Relaxed surfaces of La4Co3O9 (Pnma)

Miller indices refer to the conventional cell with roughly a = 5.5 Å, b = 28.5 Å, c = 5.7 Å. A slab's termination, or an adsorbate's site, needn't be the most stable one. Unless it was free, the lattice is the bulk crystal's, which may come from another functional.

A (100) slab with O2H added as an adsorbate (Co24HLa32O74, net moment 1 μB), relaxed in r2SCAN+U with the first 36 atoms held:
131
Lattice="5.6997 0 0 0 28.3974 0 0 0 26.503" pbc="T T F"
O 3.815 2.969 6.719
O 3.814 11.225 6.719
O 4.806 17.482 6.894
O 4.797 25.1 6.89
Co 5.551 2.895 7.708
Co 5.551 11.299 7.708
O 5.044 21.297 7.827
La 3.071 4.828 7.88
La 3.068 9.367 7.88
Co 3.043 17.483 7.879
Co 3.037 25.127 7.89
O 0.337 0.895 8.009
La 2.783 1.297 7.982
La 2.787 12.9 7.981
O 0.339 13.298 8.007
La 5.564 15.627 7.996
La 5.555 26.962 7.991
O 2.264 7.098 8.141
La 0.086 19.178 8.136
La 0.088 23.416 8.134
O 5.303 5.352 8.162
Co 0.325 7.101 8.215
O 5.302 8.85 8.158
O 3.24 15.189 8.17
O 2.458 19.493 8.239
O 2.465 23.115 8.233
O 3.234 27.404 8.176
Co 3.17 21.303 8.365
O 1.53 3.282 8.808
O 1.53 10.915 8.81
O 1.37 17.122 9.061
O 1.353 25.478 9.057
O 4.363 2.888 9.341
O 4.364 11.312 9.342
O 4.184 17.582 9.535
O 4.178 25.03 9.541
Co 2.495 7.096 10.234
O 2.484 0.887 10.539
Co 2.794 3.084 10.529
O 3.182 5.297 10.54
O 3.168 8.905 10.546
La 5.538 9.368 10.544
Co 2.786 11.127 10.529
O 2.481 13.316 10.527
O 3.481 21.299 10.505
La 0.066 1.365 10.625
La 5.545 4.808 10.55
La 0.069 12.835 10.616
La 2.945 15.622 10.601
La 2.945 26.97 10.603
O 5.367 15.122 10.68
Co 0.049 17.317 10.696
Co 0.048 25.282 10.698
O 5.368 27.481 10.686
O 0.556 7.09 10.776
La 2.765 19.09 10.77
O 0.409 19.53 10.762
O 0.412 23.065 10.756
La 2.767 23.507 10.779
Co 5.37 21.299 11.113
O 1.242 10.92 11.738
O 1.298 3.283 11.801
O 1.58 17.122 11.944
O 1.581 25.466 11.943
O 4.155 2.944 12.015
O 4.115 11.271 12.054
O 4.451 17.468 12.263
O 4.456 25.123 12.268
Co 0.321 7.074 12.897
La 2.954 4.885 13.243
O 5.283 8.851 13.244
La 2.926 9.305 13.216
O 5.132 21.302 13.226
O 0.306 0.955 13.278
La 2.734 1.412 13.346
Co 5.654 3.135 13.316
O 5.312 5.3 13.257
Co 5.643 11.071 13.303
O 0.325 13.265 13.325
La 2.746 12.768 13.4
La 5.623 15.554 13.384
La 5.621 27.066 13.38
O 3.215 27.516 13.43
O 2.217 7.101 13.468
O 3.209 15.073 13.478
Co 2.906 17.266 13.471
La 0.156 19.021 13.454
O 2.525 19.493 13.455
O 2.53 23.114 13.461
La 0.159 23.587 13.459
Co 2.909 25.338 13.471
Co 3.196 21.303 13.774
O 1.507 10.805 14.461
O 1.504 3.381 14.597
O 1.327 17.08 14.656
O 1.325 25.535 14.657
O 4.247 2.884 14.81
O 4.324 11.256 14.939
O 4.159 17.475 15.195
O 4.162 25.137 15.207
Co 2.506 7.089 15.592
O 2.365 0.929 15.733
O 3.277 5.312 15.668
O 3.226 8.892 15.761
La 5.598 9.195 15.848
O 2.452 13.193 15.833
O 0.39 19.546 15.839
Co 5.368 21.297 15.779
O 0.398 23.043 15.833
O 3.428 21.304 15.865
La 5.562 4.946 16.042
La 0.127 12.754 16.001
O 5.354 15.087 15.991
La 2.906 15.489 16.02
La 2.896 27.112 16.02
O 5.346 27.566 15.984
La 0.119 1.47 16.079
Co 2.755 3.222 16.052
Co 2.645 10.895 16.117
La 2.623 19.028 16.121
La 2.618 23.577 16.127
O 0.636 7.043 16.173
Co 0.141 17.089 16.29
Co 0.136 25.542 16.289
O 0.872 10.884 17.095
O 1.283 3.319 17.158
O 1.878 17.166 17.278
O 1.854 25.437 17.282
O 4.073 2.864 17.439
O 4.168 4.007 18.319
H 3.229 4.125 18.55

A (100) slab with O2H added as an adsorbate (Co24HLa32O74, net moment 3 μB), relaxed in r2SCAN+U with the first 36 atoms held:
131
Lattice="5.6997 0 0 0 28.3974 0 0 0 26.503" pbc="T T F"
O 3.815 2.969 6.719
O 3.814 11.225 6.719
O 4.806 17.482 6.894
O 4.797 25.1 6.89
Co 5.551 2.895 7.708
Co 5.551 11.299 7.708
O 5.044 21.297 7.827
La 3.071 4.828 7.88
La 3.068 9.367 7.88
Co 3.043 17.483 7.879
Co 3.037 25.127 7.89
O 0.337 0.895 8.009
La 2.783 1.297 7.982
La 2.787 12.9 7.981
O 0.339 13.298 8.007
La 5.564 15.627 7.996
La 5.555 26.962 7.991
O 2.264 7.098 8.141
La 0.086 19.178 8.136
La 0.088 23.416 8.134
O 5.303 5.352 8.162
Co 0.325 7.101 8.215
O 5.302 8.85 8.158
O 3.24 15.189 8.17
O 2.458 19.493 8.239
O 2.465 23.115 8.233
O 3.234 27.404 8.176
Co 3.17 21.303 8.365
O 1.53 3.282 8.808
O 1.53 10.915 8.81
O 1.37 17.122 9.061
O 1.353 25.478 9.057
O 4.363 2.888 9.341
O 4.364 11.312 9.342
O 4.184 17.582 9.535
O 4.178 25.03 9.541
Co 2.494 7.095 10.23
O 2.488 0.886 10.535
Co 2.791 3.088 10.518
O 3.178 5.296 10.528
La 5.536 9.365 10.548
Co 2.785 11.124 10.533
O 2.479 13.314 10.53
O 3.482 21.306 10.506
La 0.066 1.363 10.621
La 5.539 4.813 10.55
O 3.168 8.902 10.553
La 0.068 12.831 10.619
La 2.945 15.621 10.604
La 2.942 26.973 10.592
O 5.368 15.12 10.687
Co 0.049 17.318 10.698
Co 0.046 25.291 10.703
O 5.359 27.478 10.674
O 0.56 7.094 10.784
La 2.765 19.093 10.771
O 0.409 19.537 10.764
O 0.413 23.074 10.767
La 2.767 23.512 10.785
Co 5.37 21.306 11.119
O 1.236 10.918 11.74
O 1.296 3.291 11.788
O 1.585 17.128 11.941
O 1.582 25.481 11.949
O 4.157 2.937 11.996
O 4.109 11.261 12.065
O 4.454 17.469 12.269
O 4.454 25.143 12.279
Co 0.317 7.064 12.908
O 0.329 0.94 13.24
La 2.941 4.864 13.238
O 5.283 5.303 13.242
La 2.923 9.282 13.225
O 5.131 21.315 13.231
La 2.739 1.432 13.326
Co 5.653 3.137 13.298
O 5.282 8.843 13.252
Co 5.639 11.057 13.311
O 0.316 13.253 13.338
La 2.742 12.76 13.408
La 5.62 15.549 13.386
La 5.624 27.078 13.388
O 2.209 7.076 13.504
O 3.204 15.072 13.477
Co 2.905 17.27 13.474
La 0.155 19.029 13.457
O 2.528 19.504 13.461
O 2.536 23.135 13.471
La 0.163 23.598 13.464
Co 2.907 25.361 13.482
O 3.2 27.536 13.491
Co 3.194 21.317 13.785
O 1.511 10.787 14.462
O 1.493 3.316 14.568
O 1.318 17.085 14.651
O 1.324 25.546 14.665
O 4.257 2.887 14.767
O 4.316 11.224 14.958
O 4.153 17.48 15.201
O 4.159 25.193 15.235
Co 2.468 7.02 15.613
O 3.16 5.174 15.695
O 2.449 1.094 15.822
O 3.211 8.828 15.764
O 2.441 13.198 15.825
O 0.389 19.566 15.834
Co 5.363 21.318 15.782
O 0.401 23.063 15.838
La 5.587 9.168 15.855
O 3.423 21.329 15.873
Co 2.741 3.174 15.984
La 0.127 12.741 16.003
O 5.348 15.081 15.985
La 2.901 15.492 16.017
La 2.902 27.178 16.017
O 5.381 27.608 15.981
La 0.119 1.528 16.106
La 5.518 4.906 16.113
Co 2.639 10.851 16.121
La 2.618 19.041 16.122
La 2.619 23.618 16.133
O 0.598 7.014 16.193
Co 0.136 17.085 16.288
Co 0.145 25.592 16.299
O 1.269 3.351 17.139
O 0.875 10.864 17.092
O 4.052 2.963 17.343
O 1.87 17.174 17.272
O 1.876 25.504 17.275
O 3.935 4.018 18.327
H 2.958 4.082 18.365

A (100) slab with O2H added as an adsorbate (Co24HLa32O74, net moment 1 μB), relaxed in r2SCAN+U with the first 36 atoms held:
131
Lattice="5.6997 0 0 0 28.3974 0 0 0 26.503" pbc="T T F"
O 3.815 2.969 6.719
O 3.814 11.225 6.719
O 4.806 17.482 6.894
O 4.797 25.1 6.89
Co 5.551 2.895 7.708
Co 5.551 11.299 7.708
O 5.044 21.297 7.827
La 3.071 4.828 7.88
La 3.068 9.367 7.88
Co 3.043 17.483 7.879
Co 3.037 25.127 7.89
O 0.337 0.895 8.009
La 2.783 1.297 7.982
La 2.787 12.9 7.981
O 0.339 13.298 8.007
La 5.564 15.627 7.996
La 5.555 26.962 7.991
O 2.264 7.098 8.141
La 0.086 19.178 8.136
La 0.088 23.416 8.134
O 5.303 5.352 8.162
Co 0.325 7.101 8.215
O 5.302 8.85 8.158
O 3.24 15.189 8.17
O 2.458 19.493 8.239
O 2.465 23.115 8.233
O 3.234 27.404 8.176
Co 3.17 21.303 8.365
O 1.53 3.282 8.808
O 1.53 10.915 8.81
O 1.37 17.122 9.061
O 1.353 25.478 9.057
O 4.363 2.888 9.341
O 4.364 11.312 9.342
O 4.184 17.582 9.535
O 4.178 25.03 9.541
Co 2.508 7.09 10.221
O 2.483 0.887 10.519
Co 2.794 3.067 10.528
La 5.553 9.364 10.536
Co 2.79 11.133 10.528
O 2.478 13.312 10.534
O 3.477 21.295 10.504
La 0.067 1.358 10.636
La 5.541 4.805 10.569
O 3.18 5.306 10.552
O 3.175 8.907 10.565
La 0.068 12.833 10.61
La 2.944 15.631 10.601
La 2.943 26.987 10.613
O 5.367 15.111 10.685
Co 0.047 17.318 10.695
Co 0.044 25.292 10.703
O 5.361 27.474 10.678
O 0.589 7.119 10.807
La 2.761 19.101 10.767
O 0.405 19.524 10.767
O 0.406 23.063 10.757
La 2.763 23.523 10.776
Co 5.365 21.303 11.113
O 1.247 10.921 11.742
O 1.295 3.293 11.781
O 1.574 17.112 11.943
O 1.582 25.467 11.946
O 4.152 2.94 12.012
O 4.116 11.274 12.063
O 4.443 17.452 12.262
O 4.451 25.131 12.275
Co 0.335 7.08 12.913
O 0.324 0.936 13.247
O 5.284 5.339 13.183
La 2.931 9.293 13.171
O 5.122 21.284 13.225
Co 5.669 3.133 13.311
La 2.968 4.825 13.264
O 5.278 8.858 13.252
Co 5.644 11.058 13.311
La 2.726 1.431 13.416
La 2.735 12.769 13.387
O 0.315 13.243 13.365
La 5.612 15.554 13.381
La 0.147 19.023 13.443
O 2.525 23.106 13.446
La 5.615 27.072 13.401
O 3.198 15.057 13.47
Co 2.895 17.264 13.47
O 2.513 19.482 13.463
La 0.153 23.588 13.462
Co 2.903 25.342 13.482
O 3.201 27.522 13.468
O 2.203 7.102 13.636
Co 3.184 21.304 13.772
O 1.523 10.751 14.451
O 1.483 3.416 14.582
O 1.312 17.055 14.648
O 1.313 25.508 14.666
O 4.273 2.979 14.776
O 4.322 11.206 14.967
O 4.137 17.452 15.191
O 4.149 25.119 15.221
Co 2.55 7.098 15.631
O 3.26 5.474 15.742
O 2.368 0.943 15.789
O 3.179 8.819 15.784
O 2.447 13.164 15.829
O 0.364 19.501 15.843
Co 5.353 21.267 15.773
O 0.4 22.996 15.818
La 5.634 9.196 15.85
O 3.414 21.286 15.862
La 0.105 12.77 15.995
O 5.346 15.081 16
La 2.887 15.493 16.023
La 2.879 27.127 16.042
O 5.324 27.551 15.961
La 0.036 1.493 16.102
La 5.67 4.87 16.062
Co 2.636 10.938 16.104
La 2.615 19.032 16.114
La 2.6 23.583 16.14
Co 2.764 3.168 16.223
O 0.734 7.086 16.205
Co 0.129 17.107 16.283
Co 0.117 25.555 16.297
O 0.879 10.887 17.081
O 1.107 3.312 17.245
O 1.873 17.157 17.27
O 1.828 25.428 17.289
O 4.251 3.304 17.494
O 4.836 2.323 18.411
H 0.059 2.728 18.395

A (100) slab with O2H added as an adsorbate (Co24HLa32O74, net moment 1 μB), relaxed in r2SCAN+U with the first 36 atoms held:
131
Lattice="5.6997 0 0 0 28.3974 0 0 0 26.503" pbc="T T F"
O 3.815 2.969 6.719
O 3.814 11.225 6.719
O 4.806 17.482 6.894
O 4.797 25.1 6.89
Co 5.551 2.895 7.708
Co 5.551 11.299 7.708
O 5.044 21.297 7.827
La 3.071 4.828 7.88
La 3.068 9.367 7.88
Co 3.043 17.483 7.879
Co 3.037 25.127 7.89
O 0.337 0.895 8.009
La 2.783 1.297 7.982
La 2.787 12.9 7.981
O 0.339 13.298 8.007
La 5.564 15.627 7.996
La 5.555 26.962 7.991
O 2.264 7.098 8.141
La 0.086 19.178 8.136
La 0.088 23.416 8.134
O 5.303 5.352 8.162
Co 0.325 7.101 8.215
O 5.302 8.85 8.158
O 3.24 15.189 8.17
O 2.458 19.493 8.239
O 2.465 23.115 8.233
O 3.234 27.404 8.176
Co 3.17 21.303 8.365
O 1.53 3.282 8.808
O 1.53 10.915 8.81
O 1.37 17.122 9.061
O 1.353 25.478 9.057
O 4.363 2.888 9.341
O 4.364 11.312 9.342
O 4.184 17.582 9.535
O 4.178 25.03 9.541
Co 2.495 7.097 10.238
O 2.481 0.89 10.534
Co 2.797 3.077 10.537
La 5.548 4.807 10.547
O 3.185 5.294 10.541
O 3.166 8.907 10.542
La 5.536 9.371 10.545
Co 2.784 11.13 10.527
O 2.481 13.318 10.524
O 3.484 21.297 10.505
La 0.07 1.365 10.625
La 0.067 12.838 10.615
La 2.945 15.623 10.6
La 2.945 26.973 10.606
O 5.366 15.124 10.676
Co 0.048 17.315 10.694
Co 0.05 25.279 10.695
O 5.371 27.484 10.691
O 0.551 7.087 10.77
La 2.764 19.088 10.77
O 0.409 19.528 10.759
O 0.412 23.062 10.752
La 2.768 23.503 10.777
Co 5.373 21.296 11.11
O 1.24 10.923 11.737
O 1.3 3.277 11.812
O 1.577 17.121 11.944
O 1.583 25.465 11.938
O 4.159 2.935 12.029
O 4.112 11.277 12.05
O 4.447 17.468 12.258
O 4.458 25.119 12.262
Co 0.32 7.087 12.892
La 2.95 4.895 13.239
O 5.278 8.859 13.238
La 2.922 9.321 13.218
O 5.134 21.293 13.229
O 0.295 0.958 13.325
Co 5.656 3.134 13.326
O 5.328 5.296 13.257
Co 5.64 11.082 13.301
O 0.324 13.275 13.315
La 2.749 1.412 13.381
O 2.218 7.113 13.444
La 2.744 12.776 13.398
La 5.621 15.558 13.383
O 2.522 19.488 13.449
O 2.527 23.102 13.447
La 5.624 27.046 13.375
O 3.217 27.509 13.43
O 3.209 15.078 13.477
Co 2.905 17.266 13.469
La 0.155 19.014 13.454
La 0.157 23.575 13.453
Co 2.91 25.327 13.466
Co 3.194 21.294 13.763
O 1.499 10.823 14.463
O 1.539 3.356 14.599
O 1.329 17.08 14.658
O 1.329 25.514 14.65
O 4.236 2.916 14.86
O 4.319 11.281 14.93
O 4.16 17.48 15.189
O 4.162 25.107 15.191
O 3.255 5.358 15.632
Co 2.5 7.131 15.586
O 2.382 0.896 15.751
O 3.219 8.927 15.755
O 2.45 13.204 15.834
O 0.389 19.539 15.84
Co 5.368 21.29 15.765
O 0.394 23.038 15.83
La 5.569 4.983 15.945
La 5.589 9.223 15.859
O 3.429 21.292 15.856
La 0.106 1.404 15.991
La 0.121 12.77 16.002
O 5.35 15.099 15.992
La 2.904 15.495 16.022
La 2.897 27.085 16.029
O 5.353 27.51 15.956
Co 2.733 3.304 16.121
Co 2.64 10.924 16.118
La 2.624 19.025 16.123
La 2.622 23.557 16.122
O 0.632 7.089 16.156
Co 0.139 17.099 16.291
Co 0.137 25.493 16.281
O 1.152 3.287 17.124
O 0.869 10.913 17.101
O 1.876 17.17 17.282
O 1.855 25.403 17.281
O 4.008 3.574 17.516
O 4.604 2.418 18.188
H 5.514 2.785 18.304

A (100) slab with O2H added as an adsorbate (Co24HLa32O74, net moment 3 μB), relaxed in r2SCAN+U with the first 36 atoms held:
131
Lattice="5.6997 0 0 0 28.3974 0 0 0 26.503" pbc="T T F"
O 3.815 2.969 6.719
O 3.814 11.225 6.719
O 4.806 17.482 6.894
O 4.797 25.1 6.89
Co 5.551 2.895 7.708
Co 5.551 11.299 7.708
O 5.044 21.297 7.827
La 3.071 4.828 7.88
La 3.068 9.367 7.88
Co 3.043 17.483 7.879
Co 3.037 25.127 7.89
O 0.337 0.895 8.009
La 2.783 1.297 7.982
La 2.787 12.9 7.981
O 0.339 13.298 8.007
La 5.564 15.627 7.996
La 5.555 26.962 7.991
O 2.264 7.098 8.141
La 0.086 19.178 8.136
La 0.088 23.416 8.134
O 5.303 5.352 8.162
Co 0.325 7.101 8.215
O 5.302 8.85 8.158
O 3.24 15.189 8.17
O 2.458 19.493 8.239
O 2.465 23.115 8.233
O 3.234 27.404 8.176
Co 3.17 21.303 8.365
O 1.53 3.282 8.808
O 1.53 10.915 8.81
O 1.37 17.122 9.061
O 1.353 25.478 9.057
O 4.363 2.888 9.341
O 4.364 11.312 9.342
O 4.184 17.582 9.535
O 4.178 25.03 9.541
Co 2.496 7.095 10.232
O 2.49 0.888 10.532
Co 2.79 3.089 10.516
La 5.541 4.811 10.547
O 3.184 5.3 10.532
Co 2.788 11.121 10.536
O 2.482 13.313 10.531
O 3.48 21.308 10.506
La 0.064 1.359 10.617
O 3.171 8.9 10.556
La 5.538 9.365 10.55
La 0.07 12.83 10.62
La 2.946 15.621 10.604
La 2.939 26.975 10.591
O 5.369 15.12 10.689
Co 0.05 17.319 10.698
Co 0.043 25.296 10.704
O 5.355 27.476 10.662
O 0.566 7.091 10.8
La 2.765 19.095 10.771
O 0.408 19.539 10.764
O 0.41 23.078 10.771
La 2.765 23.516 10.785
Co 5.368 21.308 11.12
O 1.238 10.917 11.74
O 1.29 3.297 11.776
O 1.587 17.129 11.94
O 1.579 25.486 11.949
O 4.154 2.948 11.994
O 4.113 11.255 12.068
O 4.456 17.471 12.269
O 4.447 25.155 12.282
Co 0.336 7.065 12.916
O 0.32 0.939 13.209
La 2.951 4.856 13.248
La 2.935 9.276 13.237
O 5.127 21.317 13.231
La 2.73 1.442 13.329
Co 5.655 3.114 13.291
O 5.303 5.306 13.292
O 5.293 8.84 13.256
Co 5.647 11.054 13.314
O 0.32 13.253 13.34
La 2.748 12.76 13.408
La 5.623 15.55 13.385
La 5.612 27.081 13.397
O 2.225 7.068 13.534
O 3.208 15.074 13.476
Co 2.906 17.273 13.473
La 0.153 19.033 13.457
O 2.527 19.506 13.462
O 2.529 23.137 13.467
La 0.158 23.602 13.462
Co 2.898 25.368 13.488
O 3.181 27.546 13.517
Co 3.19 21.322 13.786
O 1.515 3.318 14.53
O 1.521 10.785 14.465
O 1.319 17.089 14.65
O 1.309 25.543 14.665
O 4.246 2.903 14.759
O 4.325 11.225 14.96
O 4.155 17.483 15.201
O 4.133 25.2 15.242
Co 2.498 7.007 15.648
O 3.147 5.133 15.747
O 3.229 8.826 15.774
O 2.448 13.203 15.822
O 0.387 19.574 15.833
Co 5.357 21.325 15.782
O 0.388 23.073 15.841
O 2.461 1.161 15.855
La 5.605 9.171 15.865
O 3.416 21.336 15.874
Co 2.711 3.143 15.996
La 5.585 4.912 15.991
La 0.135 12.746 16.002
O 5.352 15.084 15.985
La 2.904 15.497 16.016
La 2.881 27.203 16.025
O 5.366 27.589 15.964
La 0.032 1.532 16.132
Co 2.651 10.854 16.125
La 2.617 19.048 16.119
La 2.608 23.63 16.136
O 0.621 7.031 16.206
Co 0.138 17.089 16.288
Co 0.128 25.59 16.298
O 1.172 3.314 17.069
O 0.89 10.874 17.098
O 1.872 17.179 17.271
O 1.866 25.524 17.275
O 4.038 3.164 17.382
O 4.176 1.966 18.214
H 4.538 2.366 19.014

A (100) slab with O2H added as an adsorbate (Co24HLa32O74, net moment 1 μB), relaxed in r2SCAN+U with the first 36 atoms held:
131
Lattice="5.6997 0 0 0 28.3974 0 0 0 26.503" pbc="T T F"
O 3.815 2.969 6.719
O 3.814 11.225 6.719
O 4.806 17.482 6.894
O 4.797 25.1 6.89
Co 5.551 2.895 7.708
Co 5.551 11.299 7.708
O 5.044 21.297 7.827
La 3.071 4.828 7.88
La 3.068 9.367 7.88
Co 3.043 17.483 7.879
Co 3.037 25.127 7.89
O 0.337 0.895 8.009
La 2.783 1.297 7.982
La 2.787 12.9 7.981
O 0.339 13.298 8.007
La 5.564 15.627 7.996
La 5.555 26.962 7.991
O 2.264 7.098 8.141
La 0.086 19.178 8.136
La 0.088 23.416 8.134
O 5.303 5.352 8.162
Co 0.325 7.101 8.215
O 5.302 8.85 8.158
O 3.24 15.189 8.17
O 2.458 19.493 8.239
O 2.465 23.115 8.233
O 3.234 27.404 8.176
Co 3.17 21.303 8.365
O 1.53 3.282 8.808
O 1.53 10.915 8.81
O 1.37 17.122 9.061
O 1.353 25.478 9.057
O 4.363 2.888 9.341
O 4.364 11.312 9.342
O 4.184 17.582 9.535
O 4.178 25.03 9.541
Co 2.498 7.087 10.237
O 2.503 0.91 10.528
Co 2.81 3.087 10.535
La 5.552 4.818 10.537
O 3.177 5.274 10.527
O 3.167 8.897 10.545
La 5.534 9.369 10.548
Co 2.784 11.124 10.529
O 2.481 13.314 10.528
O 3.478 21.303 10.503
La 0.087 1.351 10.593
La 0.068 12.835 10.618
La 2.945 15.622 10.602
La 2.95 26.974 10.606
O 5.367 15.122 10.679
Co 0.048 17.318 10.695
Co 0.048 25.289 10.699
O 5.375 27.484 10.663
O 0.556 7.087 10.77
La 2.763 19.091 10.77
O 0.407 19.534 10.759
O 0.406 23.072 10.759
La 2.761 23.508 10.78
Co 5.366 21.302 11.114
O 1.239 10.915 11.738
O 1.313 3.282 11.811
O 1.58 17.124 11.941
O 1.587 25.479 11.936
O 4.228 2.952 12.017
O 4.112 11.258 12.055
O 4.45 17.469 12.263
O 4.461 25.162 12.277
Co 0.316 7.059 12.895
O 0.269 1.006 13.218
O 5.319 5.252 13.191
O 5.279 8.832 13.244
La 2.922 9.299 13.226
O 5.123 21.305 13.221
Co 5.654 3.12 13.294
La 2.932 4.879 13.297
Co 5.639 11.068 13.304
O 0.322 13.264 13.316
La 2.744 1.412 13.399
La 2.744 12.767 13.398
La 5.621 15.554 13.382
O 2.523 23.121 13.447
La 5.611 27.085 13.398
O 3.197 27.528 13.44
O 2.209 7.089 13.466
O 3.206 15.075 13.474
Co 2.904 17.269 13.47
La 0.152 19.025 13.454
O 2.52 19.497 13.451
La 0.15 23.591 13.454
Co 2.899 25.344 13.477
Co 3.187 21.309 13.772
O 1.361 3.353 14.517
O 1.503 10.805 14.46
O 1.301 25.541 14.647
O 4.253 2.903 14.704
O 1.322 17.084 14.652
O 4.319 11.259 14.934
O 4.154 17.479 15.194
O 4.132 25.134 15.21
Co 2.494 7.091 15.619
O 2.345 0.947 15.737
O 3.236 5.3 15.66
O 3.219 8.895 15.757
O 2.447 13.199 15.825
O 0.384 19.551 15.835
Co 5.356 21.3 15.776
O 0.386 23.045 15.82
La 5.593 9.194 15.862
O 3.417 21.309 15.861
O 5.313 27.553 15.946
La 0.123 12.756 16
O 5.349 15.09 15.983
La 2.901 15.492 16.017
La 2.867 27.129 16.039
La 0.018 1.506 16.122
La 5.568 4.929 16.086
Co 2.641 10.898 16.117
La 2.617 19.031 16.121
La 2.601 23.583 16.135
Co 2.718 3.241 16.197
O 0.632 7.069 16.191
Co 0.136 17.091 16.287
Co 0.109 25.545 16.282
O 0.874 10.897 17.096
O 1.06 3.285 17.201
O 1.871 17.169 17.274
O 1.824 25.439 17.277
O 4.187 3.339 17.502
O 4.732 2.323 18.408
H 5.648 2.712 18.457

A (100) slab with O2H added as an adsorbate (Co24HLa32O74, net moment 1 μB), relaxed in r2SCAN+U with the first 36 atoms held:
131
Lattice="5.6997 0 0 0 28.3974 0 0 0 26.503" pbc="T T F"
O 3.815 2.969 6.719
O 3.814 11.225 6.719
O 4.806 17.482 6.894
O 4.797 25.1 6.89
Co 5.551 2.895 7.708
Co 5.551 11.299 7.708
O 5.044 21.297 7.827
La 3.071 4.828 7.88
La 3.068 9.367 7.88
Co 3.043 17.483 7.879
Co 3.037 25.127 7.89
O 0.337 0.895 8.009
La 2.783 1.297 7.982
La 2.787 12.9 7.981
O 0.339 13.298 8.007
La 5.564 15.627 7.996
La 5.555 26.962 7.991
O 2.264 7.098 8.141
La 0.086 19.178 8.136
La 0.088 23.416 8.134
O 5.303 5.352 8.162
Co 0.325 7.101 8.215
O 5.302 8.85 8.158
O 3.24 15.189 8.17
O 2.458 19.493 8.239
O 2.465 23.115 8.233
O 3.234 27.404 8.176
Co 3.17 21.303 8.365
O 1.53 3.282 8.808
O 1.53 10.915 8.81
O 1.37 17.122 9.061
O 1.353 25.478 9.057
O 4.363 2.888 9.341
O 4.364 11.312 9.342
O 4.184 17.582 9.535
O 4.178 25.03 9.541
Co 2.499 7.093 10.234
O 2.479 0.886 10.529
Co 2.79 3.083 10.522
O 3.181 5.294 10.539
La 5.541 9.369 10.547
Co 2.789 11.124 10.533
O 2.484 13.315 10.529
O 3.48 21.304 10.504
La 0.063 1.363 10.619
La 5.539 4.813 10.551
O 3.172 8.9 10.553
La 0.071 12.833 10.618
La 2.947 15.622 10.603
La 2.938 26.975 10.596
O 5.369 15.121 10.683
Co 0.05 17.318 10.696
Co 0.044 25.287 10.701
O 5.359 27.479 10.68
O 0.564 7.092 10.786
La 2.765 19.093 10.77
O 0.409 19.535 10.761
O 0.41 23.072 10.762
La 2.766 23.511 10.783
Co 5.369 21.303 11.114
O 1.242 10.919 11.737
O 1.288 3.283 11.787
O 1.584 17.126 11.942
O 1.578 25.476 11.946
O 4.15 2.931 12.004
O 4.117 11.261 12.062
O 4.455 17.471 12.265
O 4.447 25.136 12.275
Co 0.337 7.075 12.902
La 2.939 9.287 13.228
O 5.128 21.308 13.223
O 0.313 0.943 13.282
Co 5.649 3.125 13.296
La 2.947 4.855 13.258
O 5.296 5.313 13.259
O 5.296 8.849 13.25
Co 5.652 11.066 13.309
O 0.328 13.262 13.329
La 2.722 1.434 13.36
La 2.752 12.765 13.402
La 5.626 15.554 13.383
La 5.612 27.066 13.383
O 2.228 7.073 13.509
O 3.212 15.076 13.475
Co 2.908 17.271 13.471
La 0.155 19.027 13.456
O 2.525 19.501 13.457
O 2.528 23.125 13.465
La 0.156 23.588 13.46
Co 2.9 25.353 13.48
O 3.189 27.535 13.479
Co 3.193 21.312 13.779
O 1.526 10.796 14.459
O 1.453 3.358 14.581
O 1.325 17.086 14.653
O 1.315 25.535 14.66
O 4.212 2.903 14.761
O 4.337 11.251 14.95
O 4.159 17.482 15.196
O 4.147 25.169 15.226
Co 2.536 7.061 15.63
O 3.26 5.244 15.728
O 2.434 1.038 15.837
O 3.246 8.873 15.763
O 2.457 13.201 15.825
O 0.388 19.558 15.838
Co 5.36 21.307 15.789
O 0.392 23.053 15.834
La 5.617 9.193 15.863
O 3.421 21.319 15.869
O 5.363 27.588 15.946
La 0.061 1.491 16.036
La 5.629 4.947 15.959
La 0.137 12.757 16.004
O 5.356 15.091 15.986
La 2.908 15.496 16.017
La 2.882 27.152 16.027
Co 2.66 10.887 16.119
La 2.621 19.037 16.121
La 2.61 23.6 16.132
Co 2.759 3.206 16.171
O 0.658 7.055 16.191
Co 0.141 17.093 16.288
Co 0.13 25.563 16.29
O 0.895 10.89 17.095
O 1.277 3.323 17.204
O 1.877 17.174 17.274
O 1.851 25.473 17.277
O 4.304 3.329 17.453
O 4.854 2.303 18.339
H 0.048 2.71 18.454
